Relaxed point defects in Li7TaO6 (R3)

Each is one defect in a periodic cell, named by the atoms that it adds and removes. Nearby atoms may have rearranged, and its site needn't be the most stable one. Unless it was free, the lattice is the bulk crystal's, which may come from another functional.

One interstitial H atom (HLi14O12Ta2, net moment 1 μB), relaxed in r2SCAN with the lattice free:
29
Lattice="-2.6668 -4.6641 0.1192 -5.4287 0.0559 0.0546 -5.2979 -2.8905 -9.942" pbc="T T T"
Ta -7.974 -4.451 -9.742
Li -8.108 -7.494 -9.648
Li -11.025 -6.367 -9.308
O -7.271 -5.831 -8.511
O -7.174 -2.957 -8.542
O -9.726 -4.372 -8.402
Li -6.066 -4.397 -7.805
Li -9.079 -6.073 -7.7
H -9.492 -3.836 -7.614
Li -7.538 -3.117 -6.671
Li -7.084 -6.179 -6.636
O -6.339 -4.555 -5.892
O -6.245 -1.757 -5.927
O -9.187 -3.007 -5.791
Li -10.7 -6.024 -4.909
Li -8.226 -4.677 -4.827
Ta -5.429 -3.162 -4.806
O -4.585 -4.614 -3.62
O -7.031 -3.204 -3.541
O -4.692 -1.755 -3.541
Li -3.39 -3.075 -3.021
Li -6.49 -1.446 -2.968
Li -6.383 -4.922 -2.912
Li -4.476 -4.474 -1.566
Li -7.056 -3.222 -1.533
Li -4.72 -1.709 -1.483
O -3.431 -3.064 -1.067
O -6.508 -1.45 -1.013
O -6.238 -4.786 -0.842

One interstitial O atom (Li7O7Ta), relaxed in r2SCAN with the lattice free:
15
Lattice="-2.5463 -4.7028 0.0505 -5.7902 0.3976 -0.1115 -2.8837 -1.3208 -4.8799" pbc="T T T"
Ta -5.63 -3.154 -4.535
Li -8.812 -4.865 -3.948
O -7.462 -3.455 -3.794
O -4.855 -4.582 -3.504
Li -3.322 -2.953 -3.21
O -5.435 -1.722 -3.208
Li -6.702 -5.027 -2.851
Li -7.076 -2.358 -2.147
Li -4.494 -4.459 -1.522
O -3.191 -2.952 -1.244
O -3.735 -0.465 -1.076
Li -5.125 -1.949 -1.047
O -6.214 -3.674 -0.92
Li -8.058 -4.116 -0.462
O -1.036 -1.261 -0.469

N in place of one O atom (Li42NO35Ta6, charge +1), loosely relaxed in r2SCAN:
84
Lattice="-2.7582 7.9621 -4.8583 -5.5163 6.3697 4.8583 5.5163 6.3697 4.8583" pbc="T T T"
O -1.985 9.664 -3.512
Li -3.837 9.307 -2.993
Li -1.895 9.746 -1.567
Li -4.263 11.055 -1.51
Li -1.485 6.238 -1.415
O -0.932 4.489 -0.978
O -1.113 8.062 -0.987
O -3.684 9.285 -0.987
O -3.874 12.898 -0.995
N -0.657 11.209 -0.828
Li 0.132 9.192 -0.016
Li -5.487 9.577 -0.021
Ta -0.028 12.975 0.073
Li -2.782 14.341 0.08
Ta 0.012 3.164 0.206
Ta -2.74 7.942 0.223
Ta -5.495 12.712 0.198
O 0.21 11.009 0.504
Li -1.724 11.024 0.867
O 1.149 8.009 1.317
O -1.648 12.937 1.267
O -1.559 3.187 1.401
O 0.89 4.474 1.422
O -1.937 6.598 1.424
O -4.391 7.878 1.35
O -2.036 9.313 1.409
O -4.706 11.3 1.37
O -7.088 12.735 1.413
O -4.655 14.094 1.358
O -1.931 16.136 1.386
O 0.864 14.016 1.468
Li -1.056 5.033 1.832
Li 1.632 6.133 1.764
Li -0.653 7.979 1.915
Li -3.88 9.719 1.934
Li 1.602 9.833 1.916
Li -6.589 10.892 1.886
Li -3.401 12.754 1.892
Li -6.521 14.547 1.86
Li -3.8 15.706 1.865
Li -3.681 6.098 1.992
Li -1.053 14.622 1.954
Li 2.208 12.819 2.055
Li 3.664 6.742 3.22
Li -1.496 12.549 3.174
Li 0.657 4.577 3.325
Li 1.207 7.893 3.288
Li -1.979 9.529 3.289
Li -4.769 14.049 3.29
Li 0.744 14.152 3.347
Li -1.888 16.24 3.338
Li -1.876 6.709 3.428
Li -4.247 7.854 3.387
Li 3.467 9.325 3.355
Li -4.632 11.412 3.362
Li -4.264 17.396 3.478
O 1.822 6.175 3.727
O 1.672 9.63 3.845
O -3.65 15.584 3.811
O -3.69 6.09 3.898
O -0.662 8.115 3.853
O 4.867 8.053 3.852
O -3.857 9.701 3.887
O -3.4 12.804 3.85
O 2.043 12.833 3.938
O -1.057 14.434 3.883
O -0.657 17.61 3.856
O -3.863 19.359 3.875
O -0.908 10.988 4.05
Li 2.581 11.111 4.72
Li -5.442 6.402 4.862
Li -2.707 11.196 4.881
Li 0.296 12.392 4.931
Ta 0.052 9.569 5.007
Ta -2.716 14.312 5.023
O 0.912 11.006 6.182
O -1.938 12.903 6.197
O -1.931 15.691 6.221
O -1.497 9.565 6.314
Li -3.288 9.406 6.605
Li 2.164 9.54 6.708
Li -0.614 14.357 6.749
Li -1.088 11.333 6.78
Li 0.72 10.943 8.189

N in place of one O atom (Li42NO35Ta6, charge +3, atomic moments summing to 1.5 μB), loosely relaxed in r2SCAN:
84
Lattice="-2.7582 7.9621 -4.8583 -5.5163 6.3697 4.8583 5.5163 6.3697 4.8583" pbc="T T T"
O -2.077 9.522 -3.583
Li -1.103 8.1 -2.906
Li -3.837 9.345 -2.798
N -1.17 11.612 -1.924
Li -1.918 9.741 -1.649
Li -4.313 11.123 -1.48
Li -1.427 6.215 -1.442
O -0.871 4.445 -0.95
O -1.108 8.095 -1.023
O 1.569 12.946 -0.978
O -3.952 12.982 -0.975
O -3.654 9.402 -0.877
Li -2.253 12.721 -0.601
Ta -0.097 2.956 0.104
Ta -2.696 7.891 0.223
Li 0.031 9.169 0.168
Ta -5.569 12.785 0.186
Ta 0.132 13.011 0.355
Li -3.375 10.328 0.853
O 0.735 11.384 1.225
O -1.646 12.703 1.241
O -4.343 7.937 1.275
O -1.796 9.35 1.286
O -4.742 14.261 1.33
O -1.504 3.225 1.445
O -1.94 6.547 1.41
O 1.127 7.983 1.423
O -4.716 11.43 1.37
O -7.119 12.754 1.391
O -2.049 16.105 1.361
O 0.814 14.184 1.604
Li 1.717 9.875 1.79
Li -0.984 10.931 1.843
O 1.147 4.293 1.936
Li -3.843 6.098 1.864
Li -6.552 10.892 1.854
Li -3.444 12.818 1.894
Li -1.069 5.015 1.984
Li 1.666 6.172 2.034
Li -0.639 7.933 1.987
Li 2.209 12.725 1.983
Li -1.16 14.648 1.988
Li -3.805 15.749 2.025
Li -4.256 7.961 3.135
Li 3.583 6.678 3.247
Li 3.397 9.344 3.239
Li -2.096 9.461 3.213
Li -1.965 6.697 3.346
Li -4.533 11.251 3.297
Li -1.589 12.631 3.349
Li -4.835 14.089 3.293
Li -4.455 17.463 3.332
Li 1.213 7.934 3.415
Li 0.845 11.475 3.391
Li -1.984 16.299 3.486
Li 0.647 14.117 3.613
O -3.75 6.157 3.841
O 4.801 8.026 3.758
O 1.62 9.754 3.844
O -0.952 10.927 3.843
O -3.468 12.82 3.847
O -0.782 8.131 3.876
O 2.142 12.822 3.87
O -1.189 14.486 3.876
O -3.808 15.666 3.923
O -0.684 17.651 3.874
O 1.852 6.205 3.978
O -3.838 9.623 4.168
Li -5.372 6.417 4.853
Li 2.741 11.113 4.86
Li -0.094 15.957 4.902
Li -0.256 6.715 5.014
Li -2.61 11.136 4.992
Ta -0.022 9.598 5.055
Ta -2.822 14.292 5.055
Li -2.971 8.449 5.51
O -1.61 9.602 6.236
O 0.833 10.913 6.245
O -2.058 12.867 6.215
O -1.916 15.677 6.191
Li -0.623 14.23 6.559
Li 2.127 9.484 6.723
Li -1.038 11.405 6.75
Li 0.674 10.927 8.199

N in place of one O atom (Li42NO35Ta6, atomic moments summing to 0.7 μB), loosely relaxed in r2SCAN:
84
Lattice="-2.7582 7.9621 -4.8583 -5.5163 6.3697 4.8583 5.5163 6.3697 4.8583" pbc="T T T"
Li -3.823 9.298 -3
Li -1.526 6.284 -1.521
Li -1.92 9.86 -1.521
Li -4.349 11.028 -1.452
O -0.924 4.51 -1.057
O -1.122 8.128 -1.017
O -3.712 9.289 -1.003
O -0.67 11.243 -1
O -3.899 12.891 -1.021
Li -2.716 4.772 0.006
Li -0.018 9.557 -0.003
Ta 0.028 3.18 0.157
Ta -2.744 7.964 0.182
Ta 0.003 12.74 0.195
Ta -5.52 12.75 0.19
O 0.792 1.777 1.349
N -1.649 3.224 1.334
O -4.741 11.337 1.348
O 0.81 4.523 1.388
O -1.991 6.581 1.378
O -4.353 8.02 1.355
O 1.163 7.998 1.379
O -1.894 9.333 1.351
O 0.765 11.328 1.371
O -7.113 12.803 1.37
O -1.596 12.791 1.369
O -4.665 14.104 1.364
O 0.849 14.093 1.374
O -2.011 16.117 1.389
Li -1.039 5.087 1.841
Li -3.771 9.834 1.84
Li -6.602 10.911 1.831
Li 2.132 3.154 1.871
Li -3.845 6.131 1.852
Li 1.661 6.119 1.871
Li -0.621 7.94 1.868
Li 1.723 9.816 1.858
Li -1.08 10.917 1.863
Li -3.38 12.715 1.856
Li 2.134 12.707 1.86
Li -6.541 14.605 1.864
Li -1.022 14.618 1.86
Li -3.855 15.693 1.866
Li -4.266 7.891 3.322
Li -2.033 9.339 3.33
Li 3.472 9.344 3.331
Li -4.657 11.443 3.312
Li -1.529 12.661 3.345
Li -4.813 14.107 3.349
Li 0.684 4.543 3.368
Li -1.915 6.675 3.353
Li 3.595 6.67 3.352
Li 1.227 7.881 3.36
Li 0.859 11.444 3.358
Li 0.705 14.106 3.353
Li -1.932 16.213 3.374
Li -4.295 17.433 3.357
O -3.715 6.115 3.847
O 4.856 8.059 3.842
O -3.842 9.735 3.817
O -0.941 10.885 3.849
O 1.795 6.103 3.857
O -0.664 8.061 3.856
O 1.649 9.717 3.871
O -3.427 12.83 3.851
O 2.103 12.832 3.858
O -1.127 14.49 3.859
O -3.725 15.652 3.861
O -0.715 17.614 3.898
O -3.891 19.279 3.856
Li -2.732 11.133 4.828
Li -5.498 6.39 4.857
Li 0.001 6.373 4.86
Li -0.01 15.89 4.877
Ta 0.007 9.558 5.06
Ta -2.762 14.32 5.052
O -1.607 9.603 6.223
O 0.808 10.93 6.244
O -2.006 12.912 6.232
O -1.912 15.683 6.223
Li -1.052 11.408 6.729
Li -0.623 14.284 6.711
Li 2.054 9.563 6.812
Li 0.679 10.948 8.23

N in place of one O atom (Li42NO35Ta6, charge +2, atomic moments summing to 0.7 μB), loosely relaxed in r2SCAN:
84
Lattice="-2.7582 7.9621 -4.8583 -5.5163 6.3697 4.8583 5.5163 6.3697 4.8583" pbc="T T T"
O -2.052 9.8 -3.4
Li -1.129 8.302 -2.888
Li -3.901 9.353 -2.839
Li -1.634 6.286 -1.462
Li -1.97 9.928 -1.416
O -1.145 8.106 -0.995
O -3.77 9.231 -0.952
O -0.667 11.261 -1.02
O -0.923 4.586 -0.872
Li -4.321 10.917 -0.754
Li -0.005 9.543 -0.02
Li 2.451 14.39 0.1
Ta 0.123 3.195 0.196
Ta -2.778 7.958 0.222
Ta -0.029 12.734 0.177
Ta -5.821 12.744 0.304
Li -0.424 5.744 0.791
O 1.108 4.598 1.194
O -4.695 14.046 1.228
O 1.119 7.946 1.34
O -4.745 11.329 1.26
O -1.629 12.832 1.336
O -1.959 6.587 1.357
O -4.376 7.971 1.413
O -1.955 9.351 1.362
O 0.722 11.339 1.37
O 0.847 14.123 1.368
O -1.951 16.075 1.373
O -7.234 12.786 1.495
N -1.397 3.629 1.814
Li -3.802 9.793 1.848
Li 1.718 9.829 1.837
Li -3.411 12.732 1.793
Li -3.862 15.659 1.83
Li 2.218 3.138 1.887
Li -3.817 6.116 1.863
Li 1.796 6.149 1.904
Li -0.654 8.05 1.927
Li -1.12 10.914 1.871
Li 2.005 12.701 1.939
Li -0.98 14.592 1.931
Li -6.585 10.812 1.97
O -1.071 4.355 2.945
Li 0.793 4.561 3.102
Li -1.761 6.446 3.241
Li 3.566 6.682 3.345
Li 1.223 7.892 3.287
Li -4.607 11.441 3.301
Li -1.564 12.636 3.339
Li -4.831 14.102 3.344
Li -1.974 16.202 3.332
Li -4.275 7.82 3.355
Li -2.056 9.287 3.389
Li 3.439 9.348 3.404
Li 0.804 11.414 3.359
Li 0.672 14.065 3.415
Li -4.266 17.433 3.377
O -3.671 6.053 3.827
O 1.782 6.108 3.824
O -3.885 9.675 3.812
O 1.648 9.712 3.849
O -3.453 12.835 3.821
O -3.744 15.636 3.845
O -0.638 8.001 3.877
O -0.962 10.845 3.874
O 2.045 12.813 3.898
O -1.154 14.475 3.858
O -3.904 19.312 3.853
O 4.794 8.111 3.957
O -0.81 17.617 3.97
Li -2.756 11.168 4.881
Li 2.613 11.198 4.928
Li 0.303 6.6 5.001
Ta -2.777 14.311 5.035
Li -0.205 15.745 4.959
Ta 0.033 9.529 5.058
O 0.887 10.898 6.221
O -1.98 12.931 6.217
O -1.917 15.666 6.248
O -1.539 9.563 6.256
Li -1.043 11.413 6.681
Li -0.652 14.253 6.767
Li 2.149 9.563 6.888
Li 0.626 10.945 8.139

N in place of one O atom (Li42NO35Ta6, charge -1), loosely relaxed in r2SCAN:
84
Lattice="-2.7582 7.9621 -4.8583 -5.5163 6.3697 4.8583 5.5163 6.3697 4.8583" pbc="T T T"
O -1.991 9.716 -3.508
Li -3.855 9.324 -2.991
Li -1.898 9.753 -1.573
Li -1.556 6.238 -1.501
Li -4.255 11.068 -1.517
O -0.931 4.496 -1.016
O -1.162 8.056 -0.994
O -3.706 9.286 -0.98
O -3.848 12.905 -0.99
N -0.802 11.228 -0.902
Li -2.623 14.321 0.032
Li 2.616 14.333 0.041
Ta 0.031 3.189 0.19
Ta -2.776 7.914 0.199
Li -0.032 9.721 0.212
Ta -0.04 12.605 0.163
Ta -5.47 12.729 0.204
Li -2.276 11.119 0.607
O 0.866 4.569 1.337
O -1.986 9.355 1.325
O -1.676 12.85 1.337
O -1.562 3.24 1.383
O -1.976 6.581 1.42
O -4.364 7.955 1.401
O 1.181 8.032 1.372
O -4.596 11.336 1.372
O 0.872 11.345 1.368
O -7.057 12.709 1.397
O -4.705 14.116 1.407
O 0.888 14.122 1.397
O -1.977 16.092 1.387
Li 2.133 12.707 1.84
Li -0.953 14.596 1.804
Li 2.137 3.147 1.917
Li -1.032 5.057 1.85
Li -3.817 6.107 1.92
Li 1.685 6.174 1.88
Li -0.622 7.98 1.866
Li 1.788 9.834 1.86
Li -6.537 10.877 1.867
Li -6.556 14.553 1.85
Li -3.83 15.681 1.894
Li -3.87 9.71 1.957
Li -3.41 12.875 1.982
Li -1.93 9.55 3.21
Li -1.509 12.565 3.245
Li 0.741 4.647 3.273
Li 0.766 11.4 3.265
Li 0.722 14.075 3.309
Li -1.889 16.196 3.334
Li 3.572 6.644 3.405
Li -1.872 6.714 3.403
Li -4.246 7.837 3.428
Li 1.226 7.909 3.354
Li 3.475 9.32 3.367
Li -4.626 11.448 3.369
Li -4.296 17.409 3.384
Li -4.857 14.171 3.47
O 1.805 6.161 3.848
O -0.665 8.124 3.844
O -1.101 14.465 3.848
O -3.675 6.077 3.898
O 4.861 8.054 3.868
O -3.854 9.705 3.874
O 1.644 9.724 3.87
O -3.43 12.833 3.883
O 2.074 12.799 3.883
O -3.663 15.656 3.877
O -0.621 17.584 3.896
O -3.875 19.267 3.856
O -0.93 10.942 4.034
Li 0.008 15.854 4.835
Li 2.665 11.116 4.853
Li -2.732 11.166 4.928
Ta -2.713 14.312 5.049
Ta 0.001 9.568 5.082
O -1.849 15.67 6.239
O -1.572 9.568 6.294
O 0.901 10.882 6.293
O -1.992 12.913 6.254
Li 2.16 9.498 6.741
Li -1.02 11.405 6.758
Li -0.618 14.248 6.77
Li 0.706 10.899 8.274

One interstitial H atom (HLi42O36Ta6, charge +1), loosely relaxed in r2SCAN:
85
Lattice="-2.7582 7.9621 -4.8583 -5.5163 6.3697 4.8583 5.5163 6.3697 4.8583" pbc="T T T"
Li -3.946 9.437 -2.862
Li -1.601 6.281 -1.635
Li -1.903 9.751 -1.604
O -0.889 4.589 -0.952
O -1.118 8.062 -1.018
O -0.789 11.241 -1.008
O 1.566 12.914 -0.993
O -3.674 9.297 -0.948
O -3.837 12.717 -0.935
Li -5.443 9.7 -0.201
Li -0.064 9.557 -0.024
Li -3.165 11.036 0.016
Li -2.769 14.301 0.032
Ta 0.088 3.181 0.132
Li -2.695 4.756 0.107
Ta -5.525 12.685 0.093
Li 2.543 14.363 0.124
Ta -2.757 7.91 0.181
Ta -0.07 12.728 0.185
Li -0.207 6.039 0.528
O 0.928 4.585 1.252
O -1.872 6.553 1.302
O -1.977 9.377 1.334
O -4.692 11.216 1.282
O 0.711 11.309 1.348
O -7.117 12.747 1.339
O 0.724 1.794 1.363
O -1.636 3.324 1.426
O -4.311 7.884 1.405
O 1.073 7.876 1.351
O -1.658 12.751 1.375
O -4.698 14.045 1.35
O 0.804 14.105 1.366
O -2.02 16.082 1.392
Li -6.647 10.874 1.729
Li 2.097 12.651 1.814
Li -6.543 14.556 1.758
Li -3.907 15.67 1.816
Li 2.139 3.166 1.887
Li -3.776 6.064 1.862
Li 1.788 6.105 1.939
Li -0.679 8.059 1.946
Li -3.863 9.652 1.913
Li 1.643 9.778 1.872
Li -1.084 10.9 1.931
Li -3.419 12.782 1.92
Li -1.072 14.579 1.89
H -1.427 3.852 2.225
Li 0.618 4.606 3.155
Li -1.746 6.445 3.192
Li -4.639 11.397 3.199
Li 3.58 6.692 3.347
Li 3.435 9.369 3.34
Li -4.837 14.12 3.296
Li -4.282 7.756 3.368
Li 1.187 7.843 3.357
Li -2.07 9.292 3.396
Li 0.848 11.428 3.387
Li -1.559 12.628 3.387
Li 0.685 14.085 3.359
Li -2.008 16.203 3.358
Li -4.313 17.423 3.37
O -3.627 6.057 3.795
O -3.891 9.654 3.827
O 2.079 12.824 3.84
O 1.766 6.093 3.852
O -0.683 8.026 3.87
O 4.803 8.101 3.885
O 1.624 9.69 3.859
O -0.968 10.857 3.875
O -3.5 12.804 3.867
O -1.168 14.485 3.87
O -3.772 15.634 3.867
O -0.849 17.596 3.915
Li -2.76 11.151 4.889
Ta 0.011 9.529 5.067
Ta -2.799 14.322 5.051
O -1.605 9.592 6.244
O 0.844 10.887 6.24
O -1.998 12.918 6.213
O -2.027 15.655 6.271
Li -0.622 14.287 6.635
Li -1.031 11.414 6.704
Li 2.088 9.51 6.859
Li 0.627 10.955 8.254

One interstitial H atom (HLi42O36Ta6, charge -1), loosely relaxed in r2SCAN:
85
Lattice="-2.7582 7.9621 -4.8583 -5.5163 6.3697 4.8583 5.5163 6.3697 4.8583" pbc="T T T"
O -2.037 9.79 -3.458
Li -3.981 9.376 -3.135
Li -1.059 8.26 -2.982
Li -4.448 10.993 -1.587
Li -1.522 6.31 -1.506
Li -1.931 9.858 -1.49
O -0.925 4.545 -1.056
O -1.112 8.13 -0.983
O -0.656 11.221 -0.994
O -3.908 12.901 -0.999
O -3.637 9.353 -0.868
Li -0.004 9.535 0.027
Li 2.724 14.275 0.049
Li -2.661 4.771 0.052
Ta 0.026 3.236 0.177
Ta -2.759 7.972 0.204
Ta -5.525 12.745 0.203
Ta 0.042 12.697 0.193
O -1.599 3.41 1.263
O 0.994 14.016 1.269
O 0.868 4.567 1.385
O -1.99 6.544 1.384
O -4.337 7.987 1.419
O 1.147 7.995 1.408
O -1.888 9.316 1.397
O 0.769 11.296 1.391
O -4.727 11.368 1.388
O -7.108 12.824 1.413
O -1.538 12.795 1.403
O -4.685 14.124 1.391
Li -0.926 14.693 1.709
Li -3.786 9.835 1.823
Li -6.61 10.918 1.832
Li 2.11 3.174 1.903
Li -0.989 5.085 1.895
Li -3.85 6.104 1.871
Li 1.676 6.136 1.921
Li -0.634 7.925 1.876
Li 1.702 9.793 1.915
Li -1.078 10.909 1.888
Li -3.355 12.748 1.862
Li 2.153 12.66 1.896
Li -3.902 15.7 1.888
H -0.001 15.922 2.49
Li -1.943 6.67 3.339
Li -2.077 9.342 3.326
Li -4.66 11.463 3.31
Li 0.704 14.28 3.268
Li -1.776 16.133 3.273
Li 0.674 4.544 3.424
Li 3.605 6.666 3.379
Li -4.312 7.877 3.372
Li 1.208 7.876 3.375
Li 3.465 9.352 3.365
Li 0.844 11.478 3.411
Li -1.533 12.67 3.364
Li -4.81 14.108 3.355
Li -4.259 17.408 3.354
O -0.711 8.071 3.815
O -3.878 9.74 3.84
O -3.883 19.232 3.812
O -3.726 6.119 3.867
O 1.8 6.102 3.908
O 4.836 8.074 3.891
O 1.623 9.712 3.894
O -0.978 10.891 3.857
O -3.436 12.836 3.869
O 2.084 12.867 3.863
O -3.686 15.646 3.864
O -1.112 14.393 4.01
O -0.768 17.657 3.994
Li 0.001 15.922 4.812
Li -0.044 6.463 4.899
Li -2.788 11.162 4.882
Ta -0.058 9.552 5.043
Ta -2.757 14.324 5.073
O 0.608 8.067 6.129
O -1.641 9.604 6.225
O 0.818 10.867 6.249
O -2.027 12.91 6.286
O -1.95 15.688 6.282
Li 2.15 9.376 6.573
Li -1.057 11.401 6.734
Li -0.628 14.293 6.711
Li 0.703 10.91 8.206
